Relaxed surfaces of VTi3C4 (Pm-3m)

Miller indices refer to the conventional cell with roughly a = 4.3 Å. A slab's termination, or an adsorbate's site, needn't be the most stable one. Unless it was free, the lattice is the bulk crystal's, which may come from another functional.

A (100) slab (8 C, 6 Ti and 2 V atoms), relaxed in r2SCAN with the first 8 atoms held:
16
Lattice="4.279 0 0 0 4.279 0 0 0 21.1185" pbc="T T F"
C 2.14 0 6.064
C 0 2.14 6.064
Ti 2.14 2.14 6.147
V 0 0 6.276
C 0 0 8.24
Ti 2.14 0 8.24
Ti 0 2.14 8.24
C 2.14 2.14 8.24
V 0 0 10.343
C 2.14 0 10.378
C 0 2.14 10.378
Ti 2.14 2.14 10.366
Ti 2.14 0 12.44
Ti 0 2.14 12.44
C 0 0 12.515
C 2.14 2.14 12.544

A (100) slab (8 C, 6 Ti and 2 V atoms), relaxed in r2SCAN with the first 8 atoms held:
16
Lattice="4.279 0 0 0 4.279 0 0 0 21.1185" pbc="T T F"
C 0 0 6.104
C 2.14 2.14 6.061
Ti 2.14 0 6.173
Ti 0 2.14 6.173
V 0 0 8.24
C 2.14 0 8.24
C 0 2.14 8.24
Ti 2.14 2.14 8.24
C 0 0 10.407
Ti 2.14 0 10.352
Ti 0 2.14 10.352
C 2.14 2.14 10.391
V 0 0 12.345
Ti 2.14 2.14 12.468
C 2.14 0 12.551
C 0 2.14 12.551

A (100) slab with H added as an adsorbate (16 C, 1 H, 12 Ti and 4 V atoms), relaxed in r2SCAN with the first 16 atoms held:
33
Lattice="4.279 4.279 0 -4.279 4.279 0 0 0 21.1185" pbc="T T F"
Ti -2.14 2.14 6.147
C 0 2.14 6.064
Ti 2.14 2.14 6.147
C -2.14 4.279 6.064
C 2.14 4.279 6.064
C 0 6.419 6.064
V 0 0 6.276
V 0 4.279 6.276
C 0 0 8.24
C -2.14 2.14 8.24
Ti 0 2.14 8.24
C 2.14 2.14 8.24
Ti -2.14 4.279 8.24
C 0 4.279 8.24
Ti 2.14 4.279 8.24
Ti 0 6.419 8.24
Ti -2.14 2.139 10.334
V 0 4.279 10.337
V 4.277 4.277 10.336
C 0.002 2.139 10.384
Ti 2.138 2.138 10.355
C -2.14 4.281 10.384
C 2.139 4.275 10.384
C -0.004 6.418 10.384
Ti -0.035 2.138 12.419
Ti -2.141 4.244 12.419
Ti 2.138 4.312 12.42
Ti 0.033 6.417 12.42
C 0 0 12.522
C -2.139 2.14 12.547
C 0 4.279 12.522
C 2.14 2.14 12.603
H 2.101 2.101 13.721

A (100) slab with H added as an adsorbate (16 C, 1 H, 12 Ti and 4 V atoms), relaxed in r2SCAN with the first 16 atoms held:
33
Lattice="4.279 4.279 0 -4.279 4.279 0 0 0 21.1185" pbc="T T F"
C 0 0 6.104
C -2.14 2.14 6.061
C 2.14 2.14 6.061
C 0 4.279 6.104
Ti 0 2.14 6.173
Ti -2.14 4.279 6.173
Ti 2.14 4.279 6.173
Ti 0 6.419 6.173
V 0 0 8.24
Ti -2.14 2.14 8.24
C 0 2.14 8.24
Ti 2.14 2.14 8.24
C -2.14 4.279 8.24
V 0 4.279 8.24
C 2.14 4.279 8.24
C 0 6.419 8.24
Ti 0 2.14 10.348
Ti 2.14 4.279 10.332
Ti 0 6.419 10.348
C -0.001 0 10.405
C -2.14 2.15 10.4
Ti -2.14 4.28 10.356
C 0.001 4.279 10.405
C -2.14 6.41 10.4
V 0.077 4.278 12.331
V 4.202 4.278 12.331
Ti 2.14 2.151 12.444
Ti 2.14 6.406 12.443
C 0 2.139 12.549
C 0 6.418 12.549
C -2.14 4.278 12.638
C 2.14 4.279 12.554
H -2.14 4.289 13.755
